Relaxed structures: La3Fe2Ge4

Shear strain was applied to La3Fe2Ge4 between [100] and [010]. The strain is the decrease of the right angle between them, in hundredths of a radian. Indices refer to the conventional cell of the ordered crystal (C2/m). Only the atoms relaxed in the strained cells.

La3Fe2Ge4 (C2/m), +1.2% shear strain between [100] and [010], spin-polarized, relaxed in PBEsol (VASP):
{"group": "P-1", "cell": {"a": 4.226, "b": 5.976, "c": 8.157, "alpha": 105.93, "beta": 90.2, "gamma": 110.01}, "sites": [["Fe", "2i", 0.3031, 0.6029, 0.631], ["Ge", "2i", 0.1172, 0.234, 0.397], ["Ge", "2i", 0.2867, 0.5715, 0.9137], ["La", "1a", 0, 0, 0], ["La", "2i", 0.386, 0.776, 0.3112]]}

La3Fe2Ge4 (C2/m), +2.4% shear strain between [100] and [010], spin-polarized, relaxed in PBEsol (VASP):
{"group": "P-1", "cell": {"a": 4.226, "b": 5.953, "c": 8.157, "alpha": 105.92, "beta": 90.4, "gamma": 109.41}, "sites": [["Fe", "2i", 0.3048, 0.6029, 0.6311], ["Ge", "2i", 0.1175, 0.2342, 0.397], ["Ge", "2i", 0.2876, 0.5715, 0.9138], ["La", "1a", 0, 0, 0], ["La", "2i", 0.3838, 0.7758, 0.3112]]}

La3Fe2Ge4 (C2/m), +3.6% shear strain between [100] and [010], spin-polarized, relaxed in PBEsol (VASP):
{"group": "P-1", "cell": {"a": 4.226, "b": 5.929, "c": 8.158, "alpha": 105.91, "beta": 90.61, "gamma": 108.8}, "sites": [["Fe", "2i", 0.3066, 0.603, 0.6313], ["Ge", "2i", 0.1178, 0.2343, 0.3971], ["Ge", "2i", 0.2886, 0.5716, 0.9139], ["La", "1a", 0, 0, 0], ["La", "2i", 0.3814, 0.7754, 0.3112]]}
